Relaxed crystal structures

Na2LiSn3N3 (Cmc21), relaxed in r2SCAN+rVV10:
{"group": "Cmc2_1", "cell": {"a": 9.876, "b": 5.702, "c": 10.696}, "sites": [["Li", "4a", 0, 0.331, 0.969], ["Na", "8b", 0.333, 0.3331, 0.0104], ["Sn", "4a", 0, 0.0056, 0.2621], ["Sn", "8b", 0.3319, -0.0017, 0.2624], ["N", "4a", 0, 0.3406, 0.3651], ["N", "8b", 0.3368, 0.3307, 0.3654]]}

Na3Sn2GeP3 (P31m), relaxed in r2SCAN+rVV10:
{"group": "P31m", "cell": {"a": 6.571, "c": 5.792}, "sites": [["Ge", "1a", 0, 0, 0.026], ["Sn", "2b", "1/3", "2/3", 0.0152], ["P", "3c", 0.3167, 0, 0.2375], ["Na", "3c", 0.6675, 0, 0.5763]]}

LiSnP (R3m), relaxed in r2SCAN+rVV10:
{"group": "R3m", "cell": {"a": 3.794, "c": 16.185}, "sites": [["Sn", "3a", 0, 0, 0], ["Li", "3a", 0, 0, 0.1833], ["P", "3a", 0, 0, 0.4195]]}
